Relaxed structures from a DFT study of Si on Al's site at the threading edge (a-type) dislocation in AlN (P63mc)

They can include metastable forms and reference structures, such as a clean host or a free molecule. Learned potentials proposed many of the starting structures, and made any amorphous part.

The defect in the dipole's cell (Al339N340Si, charge -2, net moment 1 μB), relaxed in r2SCAN:
680
Lattice="26.4386 0 -0.0002 1.6211 26.9622 -0.0001 0 0 9.9566" pbc="T T T"
Si 19.952 21.761 0.043
N 19.796 22.046 1.749
N 9.006 9.052 1.827
N 22.246 16.201 1.817
N 25.14 16.336 1.847
N 23.658 18.905 1.799
N 18.068 19.416 1.849
N 22.147 0.112 1.897
N 18.884 0.175 1.903
N 25.456 0.225 1.896
N 2.346 0.405 1.896
N 15.548 0.391 1.901
N 5.664 0.585 1.898
N 12.231 0.589 1.901
N 8.949 0.672 1.901
N 20.545 2.804 1.896
N 23.771 2.801 1.896
N 0.607 2.907 1.897
N 17.302 2.901 1.901
N 3.924 3.081 1.899
N 13.993 3.095 1.903
N 7.285 3.295 1.902
N 10.636 3.312 1.905
N 18.997 5.517 1.896
N 22.169 5.464 1.893
N 25.352 5.494 1.894
N 2.139 5.615 1.899
N 15.793 5.65 1.903
N 5.433 5.831 1.907
N 12.504 5.878 1.911
N 8.984 6.242 1.936
N 20.663 8.187 1.884
N 23.722 8.164 1.883
N 26.778 8.24 1.885
N 17.628 8.3 1.886
N 3.348 8.422 1.883
N 14.649 8.491 1.884
N 6.235 8.711 1.862
N 11.783 8.77 1.861
N 22.208 10.875 1.871
N 25.196 10.904 1.873
N 19.234 10.977 1.874
N 1.71 11.072 1.878
N 16.305 11.18 1.879
N 4.614 11.329 1.876
N 13.401 11.397 1.875
N 7.506 11.596 1.863
N 10.501 11.618 1.863
N 20.749 13.629 1.857
N 23.703 13.562 1.855
N 26.63 13.72 1.868
N 17.854 13.882 1.873
N 3.09 13.979 1.877
N 14.931 14.067 1.874
N 6.012 14.205 1.875
N 11.999 14.242 1.874
N 9.004 14.293 1.873
N 1.572 16.635 1.872
N 19.408 16.592 1.861
N 16.46 16.75 1.868
N 4.504 16.845 1.877
N 13.508 16.898 1.876
N 7.493 16.96 1.879
N 10.509 16.976 1.879
N 21.104 19.295 1.881
N 26.414 19.279 1.86
N 2.912 19.481 1.874
N 5.928 19.609 1.881
N 12.042 19.645 1.883
N 15.077 19.553 1.878
N 8.984 19.665 1.883
N 24.132 21.753 1.876
N 27.426 22.021 1.883
N 4.195 22.194 1.886
N 16.768 22.165 1.882
N 7.37 22.3 1.889
N 10.522 22.331 1.889
N 13.657 22.282 1.887
N 22.114 24.356 1.898
N 25.505 24.489 1.894
N 2.41 24.699 1.891
N 18.689 24.675 1.9
N 5.695 24.869 1.893
N 15.397 24.857 1.896
N 8.939 24.968 1.895
N 12.161 24.965 1.896
Al 22.234 17.933 2.422
Al 19.543 18.452 2.446
Al 22.78 20.43 2.442
Al 25.885 21.015 2.448
Al 18.32 21.194 2.44
Al 20.297 23.648 2.437
Al 22.15 1.921 2.473
Al 18.91 1.979 2.476
Al 25.424 2.02 2.475
Al 2.296 2.192 2.477
Al 15.612 2.175 2.48
Al 5.634 2.382 2.478
Al 12.284 2.386 2.48
Al 8.963 2.481 2.478
Al 20.571 4.601 2.478
Al 23.762 4.599 2.477
Al 0.548 4.698 2.479
Al 17.37 4.699 2.481
Al 3.822 4.864 2.483
Al 14.11 4.882 2.485
Al 7.178 5.079 2.506
Al 10.746 5.102 2.502
Al 19.109 7.316 2.481
Al 22.185 7.261 2.479
Al 25.272 7.29 2.481
Al 1.908 7.405 2.485
Al 16.066 7.446 2.485
Al 4.919 7.596 2.489
Al 13.086 7.642 2.489
Al 7.764 7.904 2.493
Al 10.277 7.947 2.502
Al 20.693 9.984 2.476
Al 23.708 9.958 2.477
Al 26.717 10.036 2.48
Al 17.711 10.104 2.479
Al 3.242 10.219 2.481
Al 14.778 10.298 2.48
Al 6.148 10.489 2.479
Al 11.879 10.543 2.479
Al 9.01 10.75 2.479
Al 22.207 12.663 2.467
Al 25.199 12.689 2.472
Al 19.24 12.775 2.471
Al 1.707 12.868 2.477
Al 16.338 12.993 2.473
Al 4.615 13.12 2.479
Al 13.419 13.189 2.478
Al 7.528 13.348 2.482
Al 10.494 13.37 2.482
Al 23.712 15.33 2.458
Al 20.732 15.415 2.456
Al 26.642 15.506 2.469
Al 17.888 15.707 2.463
Al 3.093 15.776 2.476
Al 14.952 15.866 2.473
Al 6.025 15.981 2.481
Al 11.996 16.019 2.48
Al 9.007 16.065 2.482
Al 25.107 18.105 2.454
Al 1.496 18.434 2.471
Al 16.553 18.549 2.466
Al 4.449 18.632 2.477
Al 7.469 18.742 2.479
Al 13.547 18.686 2.476
Al 10.513 18.758 2.479
Al 2.641 21.252 2.464
Al 15.2 21.34 2.474
Al 5.81 21.391 2.472
Al 8.957 21.45 2.475
Al 12.085 21.431 2.475
Al 23.852 23.538 2.456
Al 27.229 23.793 2.463
Al 17.004 23.928 2.47
Al 4.089 23.975 2.469
Al 7.338 24.088 2.473
Al 10.551 24.119 2.475
Al 13.76 24.066 2.473
Al 22.122 26.192 2.466
Al 25.441 26.288 2.467
Al 18.79 26.431 2.478
Al 2.338 26.482 2.471
Al 15.476 26.639 2.476
Al 5.658 26.658 2.473
Al 8.943 26.764 2.475
Al 12.198 26.759 2.476
N 7.73 7.823 4.348
N 9.012 10.719 4.335
N 23.719 15.302 4.333
N 20.711 15.363 4.335
N 22.191 17.901 4.29
N 25.11 18.08 4.32
N 19.472 18.349 4.338
N 22.871 20.526 4.327
N 18.264 21.183 4.33
N 22.154 1.947 4.386
N 18.905 2.006 4.389
N 25.43 2.05 4.385
N 2.301 2.224 4.386
N 15.61 2.201 4.392
N 5.64 2.412 4.392
N 12.278 2.416 4.395
N 8.963 2.506 4.394
N 20.573 4.614 4.383
N 23.765 4.614 4.382
N 0.548 4.717 4.383
N 17.371 4.713 4.387
N 3.82 4.888 4.388
N 14.113 4.901 4.392
N 7.197 5.115 4.396
N 10.733 5.132 4.399
N 19.114 7.31 4.374
N 22.186 7.259 4.374
N 25.271 7.289 4.373
N 1.898 7.4 4.372
N 16.079 7.431 4.374
N 4.89 7.574 4.367
N 13.117 7.612 4.369
N 10.304 7.847 4.35
N 23.712 9.944 4.365
N 20.691 9.966 4.365
N 26.725 10.02 4.367
N 17.703 10.079 4.368
N 3.251 10.199 4.369
N 14.772 10.27 4.37
N 6.154 10.462 4.361
N 11.875 10.51 4.36
N 22.207 12.636 4.353
N 19.222 12.739 4.357
N 25.212 12.667 4.356
N 1.726 12.844 4.365
N 16.318 12.958 4.365
N 4.633 13.097 4.366
N 13.402 13.161 4.365
N 7.538 13.326 4.358
N 10.486 13.347 4.357
N 26.66 15.482 4.353
N 17.858 15.656 4.355
N 3.11 15.752 4.365
N 14.93 15.839 4.364
N 6.036 15.964 4.366
N 11.983 16.001 4.366
N 9.006 16.051 4.365
N 1.5 18.411 4.36
N 16.524 18.524 4.361
N 4.453 18.62 4.369
N 7.469 18.736 4.372
N 13.531 18.674 4.37
N 10.506 18.752 4.372
N 25.917 21.032 4.371
N 2.649 21.259 4.377
N 15.188 21.342 4.378
N 5.811 21.398 4.378
N 12.079 21.435 4.378
N 8.954 21.456 4.379
N 23.864 23.588 4.383
N 20.346 23.673 4.355
N 27.236 23.827 4.38
N 4.094 24 4.381
N 16.999 23.959 4.387
N 7.34 24.107 4.383
N 10.549 24.136 4.383
N 13.754 24.086 4.384
N 22.124 26.229 4.391
N 25.45 26.328 4.384
N 2.345 26.519 4.384
N 18.795 26.452 4.393
N 5.664 26.688 4.386
N 15.469 26.671 4.391
N 8.945 26.788 4.388
N 12.194 26.784 4.389
Al 5.423 5.84 4.944
Al 12.526 5.88 4.944
Al 9.001 6.299 4.867
Al 9.008 8.994 4.949
Al 22.224 16.218 4.94
Al 19.399 16.569 4.942
Al 23.576 18.899 4.92
Al 21.049 19.302 4.927
Al 18.096 19.403 4.95
Al 24.132 21.747 4.934
Al 22.144 0.126 4.958
Al 18.878 0.184 4.961
Al 25.453 0.248 4.96
Al 2.344 0.431 4.963
Al 15.561 0.393 4.969
Al 5.666 0.606 4.963
Al 12.239 0.602 4.965
Al 8.954 0.687 4.963
Al 20.543 2.813 4.963
Al 23.77 2.816 4.962
Al 0.605 2.929 4.962
Al 17.302 2.914 4.964
Al 3.923 3.106 4.962
Al 14 3.109 4.964
Al 7.287 3.321 4.956
Al 10.641 3.33 4.958
Al 19.002 5.522 4.963
Al 22.169 5.471 4.964
Al 25.347 5.505 4.962
Al 2.128 5.627 4.96
Al 15.807 5.655 4.96
Al 20.663 8.185 4.965
Al 23.72 8.164 4.965
Al 26.774 8.239 4.967
Al 17.633 8.292 4.967
Al 3.341 8.411 4.968
Al 14.659 8.474 4.968
Al 6.238 8.68 4.961
Al 11.781 8.731 4.962
Al 22.205 10.871 4.963
Al 25.198 10.9 4.966
Al 19.227 10.966 4.964
Al 1.716 11.061 4.968
Al 16.3 11.162 4.964
Al 4.626 11.31 4.967
Al 13.394 11.376 4.967
Al 7.519 11.569 4.967
Al 10.495 11.592 4.967
Al 20.738 13.62 4.957
Al 23.699 13.561 4.959
Al 26.635 13.712 4.963
Al 17.845 13.865 4.956
Al 3.102 13.962 4.966
Al 14.925 14.05 4.964
Al 6.025 14.188 4.969
Al 11.993 14.226 4.968
Al 9.007 14.28 4.968
Al 25.126 16.335 4.952
Al 1.569 16.62 4.961
Al 16.465 16.736 4.958
Al 4.507 16.831 4.968
Al 13.508 16.887 4.967
Al 7.496 16.951 4.97
Al 10.51 16.968 4.97
Al 26.366 19.259 4.957
Al 2.89 19.47 4.967
Al 15.09 19.545 4.965
Al 5.92 19.605 4.97
Al 12.048 19.641 4.969
Al 8.984 19.663 4.97
Al 19.929 21.882 4.992
Al 27.413 22.029 4.956
Al 4.186 22.204 4.964
Al 16.814 22.159 4.967
Al 7.369 22.308 4.967
Al 10.529 22.336 4.968
Al 13.675 22.283 4.969
Al 22.098 24.366 4.95
Al 25.492 24.51 4.955
Al 18.733 24.63 4.972
Al 2.401 24.722 4.961
Al 5.694 24.888 4.964
Al 15.417 24.863 4.967
Al 8.943 24.982 4.965
Al 12.17 24.975 4.966
N 6.235 8.711 6.84
N 11.783 8.769 6.839
N 9.006 9.052 6.805
N 22.208 10.875 6.85
N 7.506 11.596 6.841
N 10.501 11.618 6.841
N 20.749 13.627 6.835
N 23.703 13.561 6.834
N 26.629 13.721 6.846
N 22.246 16.2 6.799
N 25.139 16.337 6.824
N 19.403 16.582 6.839
N 16.46 16.749 6.847
N 23.652 18.906 6.771
N 21.092 19.255 6.841
N 26.412 19.279 6.839
N 18.073 19.417 6.837
N 24.137 21.757 6.848
N 19.889 21.99 6.796
N 22.148 0.112 6.878
N 18.885 0.175 6.879
N 25.457 0.225 6.874
N 2.346 0.405 6.874
N 15.552 0.385 6.882
N 5.664 0.585 6.877
N 12.233 0.587 6.88
N 8.95 0.671 6.88
N 20.544 2.804 6.875
N 23.771 2.801 6.875
N 0.607 2.907 6.875
N 17.302 2.901 6.879
N 3.924 3.08 6.877
N 13.994 3.093 6.882
N 7.285 3.295 6.88
N 10.637 3.311 6.883
N 18.997 5.517 6.874
N 22.169 5.464 6.871
N 25.352 5.494 6.872
N 2.139 5.615 6.877
N 15.793 5.649 6.881
N 5.433 5.831 6.885
N 12.505 5.877 6.89
N 8.984 6.242 6.915
N 20.663 8.186 6.862
N 23.722 8.164 6.862
N 26.778 8.24 6.863
N 17.627 8.3 6.864
N 3.348 8.422 6.862
N 14.648 8.49 6.863
N 25.196 10.904 6.852
N 19.234 10.976 6.853
N 1.71 11.073 6.856
N 16.305 11.179 6.858
N 4.614 11.329 6.854
N 13.401 11.397 6.853
N 17.853 13.88 6.851
N 3.09 13.979 6.855
N 14.931 14.067 6.853
N 6.012 14.205 6.853
N 11.999 14.242 6.852
N 9.004 14.293 6.852
N 1.572 16.635 6.85
N 4.504 16.845 6.855
N 13.508 16.898 6.855
N 7.493 16.96 6.857
N 10.509 16.976 6.857
N 2.911 19.481 6.853
N 5.928 19.609 6.859
N 12.043 19.645 6.861
N 15.078 19.552 6.854
N 8.984 19.665 6.862
N 27.426 22.022 6.859
N 4.195 22.194 6.864
N 16.796 22.154 6.861
N 7.371 22.3 6.867
N 10.525 22.33 6.868
N 13.664 22.281 6.867
N 22.114 24.357 6.884
N 25.506 24.49 6.872
N 2.41 24.699 6.869
N 18.708 24.657 6.883
N 5.696 24.869 6.871
N 15.403 24.852 6.873
N 8.94 24.968 6.873
N 12.162 24.964 6.874
Al 22.207 12.662 7.446
Al 19.24 12.774 7.45
Al 23.713 15.33 7.438
Al 20.732 15.412 7.438
Al 26.641 15.507 7.448
Al 17.886 15.703 7.445
Al 22.237 17.93 7.42
Al 25.103 18.108 7.433
Al 1.495 18.434 7.45
Al 19.536 18.438 7.442
Al 16.555 18.55 7.443
Al 22.787 20.439 7.416
Al 25.887 21.017 7.428
Al 18.371 21.198 7.426
Al 2.641 21.253 7.442
Al 15.214 21.339 7.447
Al 5.811 21.391 7.45
Al 23.854 23.539 7.434
Al 20.317 23.603 7.447
Al 27.23 23.793 7.441
Al 17.012 23.922 7.443
Al 4.09 23.975 7.447
Al 22.12 26.189 7.444
Al 25.442 26.288 7.446
Al 2.338 26.482 7.449
Al 22.15 1.921 7.452
Al 18.909 1.977 7.455
Al 25.424 2.02 7.453
Al 2.296 2.192 7.455
Al 15.614 2.171 7.458
Al 5.634 2.382 7.456
Al 12.285 2.385 7.458
Al 8.963 2.481 7.457
Al 20.57 4.601 7.456
Al 23.762 4.599 7.456
Al 0.548 4.698 7.458
Al 17.37 4.698 7.459
Al 3.822 4.864 7.461
Al 14.11 4.881 7.463
Al 7.179 5.079 7.484
Al 10.747 5.102 7.48
Al 19.109 7.316 7.46
Al 22.185 7.261 7.458
Al 25.272 7.29 7.459
Al 1.908 7.405 7.463
Al 16.066 7.445 7.463
Al 4.919 7.596 7.467
Al 13.086 7.641 7.467
Al 7.764 7.904 7.471
Al 10.276 7.947 7.48
Al 20.693 9.983 7.455
Al 23.708 9.958 7.455
Al 26.717 10.036 7.458
Al 17.711 10.104 7.458
Al 3.242 10.22 7.46
Al 14.778 10.297 7.458
Al 6.148 10.489 7.457
Al 11.879 10.543 7.458
Al 9.01 10.75 7.457
Al 25.199 12.689 7.451
Al 1.706 12.868 7.455
Al 16.337 12.992 7.452
Al 4.615 13.121 7.457
Al 13.418 13.188 7.456
Al 7.528 13.348 7.461
Al 10.494 13.37 7.461
Al 3.093 15.776 7.455
Al 14.951 15.867 7.452
Al 6.025 15.981 7.459
Al 11.996 16.019 7.458
Al 9.007 16.065 7.46
Al 4.449 18.632 7.455
Al 7.469 18.742 7.457
Al 13.548 18.687 7.454
Al 10.513 18.759 7.457
Al 8.958 21.45 7.453
Al 12.089 21.431 7.453
Al 7.339 24.087 7.451
Al 10.552 24.119 7.453
Al 13.763 24.065 7.451
Al 18.797 26.419 7.456
Al 15.478 26.635 7.454
Al 5.658 26.658 7.451
Al 8.943 26.764 7.453
Al 12.199 26.758 7.454
N 4.89 7.574 9.345
N 13.118 7.612 9.347
N 7.73 7.823 9.326
N 10.304 7.847 9.328
N 23.711 9.944 9.344
N 20.691 9.966 9.344
N 26.725 10.021 9.346
N 17.703 10.08 9.346
N 3.251 10.199 9.347
N 14.772 10.271 9.348
N 6.154 10.462 9.339
N 11.875 10.51 9.338
N 9.012 10.719 9.314
N 22.206 12.638 9.331
N 19.223 12.741 9.336
N 25.211 12.669 9.335
N 1.726 12.844 9.343
N 16.32 12.96 9.344
N 4.633 13.097 9.345
N 13.403 13.162 9.344
N 7.538 13.326 9.336
N 10.486 13.347 9.336
N 23.714 15.308 9.312
N 20.71 15.368 9.314
N 26.66 15.48 9.331
N 17.863 15.663 9.337
N 3.11 15.752 9.344
N 14.932 15.841 9.343
N 6.036 15.964 9.344
N 11.984 16.001 9.344
N 9.006 16.051 9.344
N 22.168 17.926 9.28
N 25.111 18.075 9.3
N 1.501 18.411 9.338
N 19.48 18.374 9.323
N 16.524 18.533 9.337
N 4.454 18.62 9.347
N 7.469 18.736 9.35
N 13.531 18.675 9.348
N 22.922 20.512 9.289
N 18.281 21.23 9.349
N 22.151 1.941 9.365
N 18.905 2 9.368
N 25.429 2.049 9.363
N 2.301 2.224 9.365
N 15.612 2.197 9.37
N 5.64 2.412 9.37
N 12.278 2.416 9.373
N 8.963 2.506 9.372
N 20.572 4.612 9.362
N 23.764 4.613 9.361
N 0.547 4.717 9.362
N 17.372 4.712 9.365
N 3.82 4.888 9.366
N 14.114 4.9 9.37
N 7.197 5.115 9.374
N 10.733 5.132 9.378
N 19.114 7.309 9.352
N 22.186 7.259 9.352
N 25.271 7.289 9.352
N 1.898 7.4 9.351
N 16.08 7.431 9.352
N 10.506 18.752 9.35
N 25.931 21.034 9.351
N 2.653 21.26 9.355
N 15.189 21.343 9.352
N 5.812 21.398 9.356
N 12.079 21.435 9.356
N 8.954 21.456 9.357
N 20.324 23.569 9.386
N 23.869 23.58 9.363
N 27.239 23.827 9.358
N 4.095 24 9.36
N 16.988 23.964 9.361
N 7.34 24.107 9.361
N 10.549 24.136 9.362
N 13.752 24.086 9.363
N 22.113 26.206 9.37
N 25.448 26.325 9.363
N 18.8 26.432 9.371
N 2.345 26.519 9.362
N 5.664 26.689 9.364
N 15.468 26.672 9.368
N 8.945 26.788 9.366
N 12.194 26.784 9.367
Al 9.001 6.299 9.845
Al 22.139 0.117 9.935
Al 18.875 0.175 9.941
Al 25.452 0.247 9.938
Al 2.344 0.431 9.941
Al 15.564 0.387 9.944
Al 5.666 0.606 9.941
Al 12.239 0.603 9.943
Al 8.954 0.687 9.942
Al 20.541 2.811 9.942
Al 23.768 2.813 9.94
Al 0.604 2.929 9.94
Al 17.303 2.912 9.942
Al 3.923 3.106 9.94
Al 14.002 3.107 9.941
Al 7.287 3.321 9.934
Al 10.641 3.33 9.936
Al 19.002 5.522 9.942
Al 22.169 5.47 9.942
Al 25.347 5.504 9.941
Al 2.128 5.627 9.938
Al 15.807 5.654 9.938
Al 5.423 5.84 9.923
Al 12.527 5.88 9.922
Al 20.663 8.185 9.944
Al 23.72 8.164 9.944
Al 26.773 8.239 9.945
Al 17.633 8.293 9.945
Al 3.341 8.411 9.947
Al 14.659 8.474 9.946
Al 6.238 8.68 9.939
Al 11.782 8.731 9.94
Al 9.008 8.994 9.927
Al 22.205 10.872 9.942
Al 25.197 10.901 9.944
Al 19.228 10.968 9.942
Al 1.716 11.061 9.946
Al 16.301 11.164 9.942
Al 4.626 11.31 9.945
Al 13.395 11.377 9.945
Al 7.519 11.569 9.945
Al 10.495 11.592 9.945
Al 20.738 13.625 9.935
Al 23.697 13.565 9.937
Al 26.635 13.711 9.941
Al 17.848 13.87 9.934
Al 3.102 13.962 9.944
Al 14.926 14.052 9.942
Al 6.025 14.187 9.947
Al 11.993 14.226 9.947
Al 9.008 14.28 9.947
Al 22.219 16.236 9.913
Al 25.126 16.334 9.931
Al 1.569 16.619 9.939
Al 19.408 16.592 9.917
Al 16.468 16.741 9.935
Al 4.507 16.831 9.947
Al 13.509 16.887 9.945
Al 7.496 16.951 9.948
Al 10.51 16.968 9.948
Al 23.572 18.892 9.9
Al 26.366 19.259 9.934
Al 18.097 19.407 9.925
Al 2.89 19.47 9.945
Al 15.089 19.549 9.944
Al 21.052 19.472 9.886
Al 5.921 19.605 9.948
Al 12.048 19.641 9.948
Al 8.984 19.663 9.948
Al 24.147 21.737 9.912
Al 27.42 22.03 9.935
Al 4.188 22.204 9.943
Al 7.37 22.309 9.945
Al 10.529 22.336 9.946
Al 13.673 22.284 9.945
Al 22.104 24.336 9.933
Al 25.493 24.507 9.933
Al 2.401 24.722 9.939
Al 5.694 24.888 9.942
Al 15.411 24.867 9.945
Al 8.943 24.982 9.944
Al 12.169 24.975 9.944
Al 16.797 22.176 9.951
Al 18.72 24.603 9.955
